Relaxed structures: GaN/In0.3125Al0.1875Ga0.5N on GaN(10−10)

Each layer is strained to the substrate's lattice, and an alloy is one quasirandom cell.

Bulk In0.3125Al0.1875Ga0.5N, strained in its (10-10) plane (3 Al, 8 Ga, 5 In and 16 N atoms), relaxed in r2SCAN+rVV10:
32
Lattice="10.362 0 0 0 6.364 0 0 -3.182 5.8026" pbc="T T T"
N 0.646 1.706 0.841
Ga 3.845 1.613 0.949
N 0.782 4.69 0.874
In 9.051 4.724 0.94
Ga 9.086 1.625 0.979
N 5.763 1.725 1.001
N 5.801 4.638 1.014
Ga 3.857 4.739 0.965
N 3.404 -0.002 1.95
Ga 1.302 3.18 1.925
In 1.291 0.035 1.958
In 6.428 0.015 1.989
N 8.57 0.091 2.033
N 3.216 3.169 1.954
Al 6.42 3.164 1.951
N 8.328 3.084 2.079
N 5.708 3.199 3.659
N 0.662 3.224 3.832
Ga 3.799 3.193 3.835
Al 9.123 3.176 3.829
Ga 3.784 -0.021 3.891
N 5.662 -0.027 3.889
Ga 9.146 0.002 3.885
N 0.709 -0.022 3.987
N 8.545 1.635 4.701
Al 1.255 -1.593 4.847
N 8.613 -1.642 4.838
Ga 1.311 1.612 4.832
In 6.426 1.62 4.828
N 3.153 -1.616 4.872
In 6.49 -1.629 4.857
N 3.256 1.606 4.858

A superlattice of the two layers (6 Al, 48 Ga, 10 In and 64 N atoms), relaxed in r2SCAN:
128
Lattice="10.362 0 0 0 6.364 0 0 0 22.6279" pbc="T T T"
N 0.694 1.572 0.829
Ga 3.832 1.582 0.878
Ga 9.108 1.578 0.864
N 0.675 4.786 0.889
Ga 3.844 4.777 0.89
Ga 9.097 4.782 0.891
N 5.773 1.575 1.048
N 5.782 4.785 1.056
Ga 1.29 0.005 1.823
N 8.421 0.005 1.805
Ga 1.288 3.173 1.791
N 3.228 3.179 1.811
N 8.426 3.174 1.78
N 3.227 6.362 1.828
Ga 6.46 0.001 1.92
Ga 6.46 3.177 1.887
N 0.646 3.179 3.638
Ga 9.056 3.181 3.643
N 0.643 0.003 3.655
Ga 9.057 0.001 3.654
Ga 3.873 3.181 3.66
N 5.827 3.182 3.715
Ga 3.873 6.363 3.669
N 5.822 6.363 3.734
Ga 1.284 1.592 4.577
N 3.234 1.592 4.588
Ga 6.464 1.591 4.619
N 8.417 1.593 4.567
Ga 1.282 4.772 4.575
N 3.233 4.77 4.591
Ga 6.465 4.772 4.621
N 8.42 4.771 4.576
N 0.647 1.588 6.416
Ga 3.868 1.589 6.435
N 5.819 1.586 6.441
Ga 9.058 1.59 6.405
N 0.645 4.78 6.419
Ga 3.869 4.775 6.44
N 5.823 4.779 6.449
Ga 9.055 4.776 6.425
N 8.417 0.015 7.341
Ga 1.28 3.182 7.333
Ga 6.461 3.178 7.335
N 8.415 3.17 7.324
Ga 1.278 0.004 7.361
N 3.23 0.002 7.373
Ga 6.46 0.005 7.367
N 3.228 3.181 7.358
N 5.805 3.167 9.143
N 0.645 0.007 9.216
Ga 3.863 0.011 9.224
N 5.812 0.017 9.204
Ga 9.051 0.021 9.187
N 0.64 3.187 9.163
Ga 3.864 3.172 9.203
Ga 9.051 3.169 9.162
N 8.355 4.771 9.982
Ga 1.263 1.623 10.135
Ga 6.459 1.62 10.102
Ga 6.418 4.748 10.063
Ga 1.312 4.756 10.101
N 3.259 4.768 10.147
N 3.216 1.597 10.167
N 8.417 1.602 10.172
N 5.814 1.74 11.905
N 5.843 4.623 11.901
N 0.754 4.673 11.929
Ga 3.887 1.626 12.011
N 0.595 1.721 11.954
Ga 3.888 4.731 12.009
In 9.019 4.719 11.983
Ga 9.031 1.638 12.059
In 6.421 0.01 12.921
Al 6.43 3.169 12.922
In 1.296 0.026 12.987
Ga 1.299 3.186 12.994
N 3.223 3.173 12.998
N 3.421 6.362 12.979
N 8.556 0.082 13.089
N 8.317 3.098 13.154
N 5.71 3.199 14.637
N 5.684 6.341 14.849
Ga 9.152 0.001 14.927
N 0.67 3.225 14.89
Ga 3.807 3.193 14.867
Al 9.13 3.179 14.884
Ga 3.802 6.345 14.914
N 0.719 6.338 15.022
In 6.44 1.62 15.819
N 8.559 1.635 15.755
In 6.496 4.738 15.843
Ga 1.32 1.607 15.87
N 3.27 1.604 15.885
N 8.618 4.723 15.882
Al 1.267 4.771 15.884
N 3.168 4.751 15.894
N 0.788 1.512 17.713
N 0.659 4.877 17.677
N 5.828 1.459 17.827
In 9.055 1.549 17.798
Ga 3.879 1.555 17.783
Ga 3.864 4.792 17.76
Ga 9.095 4.804 17.81
N 5.782 4.899 17.804
Ga 1.316 6.358 18.74
In 1.309 3.214 18.803
N 3.429 3.179 18.766
In 6.431 3.2 18.834
N 3.233 6.348 18.755
Al 6.437 6.338 18.763
N 8.576 3.288 18.886
N 8.338 6.249 18.912
N 5.733 6.359 20.477
N 0.669 0.036 20.63
Ga 3.821 6.363 20.622
Ga 3.803 3.173 20.701
Ga 9.157 3.198 20.735
Al 9.134 6.343 20.652
N 0.721 3.154 20.84
N 5.69 3.176 20.764
N 8.612 1.536 21.595
Al 1.28 1.557 21.643
N 3.177 1.561 21.634
N 3.234 4.794 21.641
N 8.615 4.827 21.64
In 6.492 1.532 21.694
Ga 1.286 4.813 21.661
In 6.49 4.821 21.699
